Relaxed structures: NiAl(110) on Ta2C(01−12) (anti-CdI2 structure)

The metal film is strained to fit the substrate, and the learned potential PET-MAD placed it. DFT then relaxed the substrate's upper half and the film's two nearest planes, with the rest of the film rigid.

The substrate's slab alone (15 C and 30 Ta atoms), relaxed in r2SCAN+rVV10:
45
Lattice="3.1028 7.2948 0 -9.3085 0 0 0 0 26.9872" pbc="T T F"
Ta -4.653 5.422 5.5
Ta -1.55 5.422 5.5
Ta 1.553 5.422 5.5
C -6.204 3.929 5.597
C -3.102 3.929 5.597
C 0.001 3.929 5.597
Ta -7.756 2.494 6.101
Ta -4.653 2.494 6.101
Ta -1.55 2.494 6.101
Ta -6.205 0.162 7.157
Ta -3.102 0.162 7.157
Ta 0.001 0.162 7.157
C -4.653 5.945 7.527
C -1.551 5.945 7.527
C 1.552 5.945 7.527
Ta -6.205 4.449 7.847
Ta -3.102 4.449 7.847
Ta 0.001 4.449 7.847
Ta -7.757 2.131 8.99
Ta -4.654 2.131 8.99
Ta -1.551 2.131 8.99
C -6.206 0.624 9.308
C -3.103 0.624 9.308
C 0 0.624 9.308
Ta -4.654 6.418 9.619
Ta -1.551 6.418 9.619
Ta 1.551 6.418 9.619
Ta -6.207 4.099 10.765
Ta -3.104 4.099 10.765
Ta -0.001 4.099 10.765
C -7.758 2.603 11.085
C -4.655 2.603 11.085
C -1.552 2.603 11.085
Ta -6.206 1.091 11.456
Ta -3.103 1.091 11.456
Ta 0 1.091 11.456
Ta -4.655 6.052 12.511
Ta -1.552 6.052 12.511
Ta 1.551 6.052 12.511
C -6.207 4.618 13.013
C -3.104 4.618 13.013
C -0.001 4.618 13.013
Ta -7.758 3.126 13.11
Ta -4.655 3.126 13.11
Ta -1.552 3.126 13.11

The strained film alone (24 Al and 24 Ni atoms), relaxed in r2SCAN+rVV10:
48
Lattice="3.1028 7.2948 0 -9.3085 0 0 0 0 26.9872" pbc="T T F"
Al -2.991 0.461 15.258
Al -5.576 1.677 15.258
Al 1.146 2.893 15.258
Al -1.439 4.109 15.258
Al -4.025 5.324 15.258
Al 2.698 6.54 15.258
Ni -7.645 0.461 15.476
Ni -0.922 1.677 15.476
Ni -3.508 2.893 15.476
Ni -6.094 4.109 15.476
Ni 0.629 5.324 15.476
Ni -1.956 6.54 15.476
Ni -4.284 1.068 17.409
Al 0.37 1.068 17.381
Ni -6.87 2.284 17.409
Al -2.215 2.284 17.381
Al -4.801 3.499 17.381
Ni -0.147 3.499 17.409
Ni -2.732 4.715 17.409
Al 1.922 4.715 17.381
Ni -5.318 5.931 17.409
Al -0.664 5.931 17.381
Al -3.25 7.147 17.381
Ni 1.405 7.147 17.409
Ni -7.645 0.46 19.408
Al -2.991 0.459 19.408
Al -5.577 1.675 19.408
Ni -0.923 1.675 19.408
Ni -3.508 2.891 19.408
Al 1.146 2.891 19.408
Ni -6.094 4.107 19.408
Al -1.44 4.107 19.408
Al -4.025 5.323 19.408
Ni 0.629 5.323 19.408
Ni -1.957 6.538 19.408
Al 2.697 6.538 19.408
Ni -4.284 1.067 21.429
Al 0.37 1.067 21.429
Ni -6.87 2.283 21.429
Al -2.215 2.283 21.429
Al -4.801 3.499 21.429
Ni -0.147 3.499 21.429
Ni -2.733 4.715 21.429
Al 1.922 4.715 21.429
Ni -5.318 5.931 21.429
Al -0.664 5.931 21.429
Al -3.25 7.146 21.429
Ni 1.405 7.146 21.429
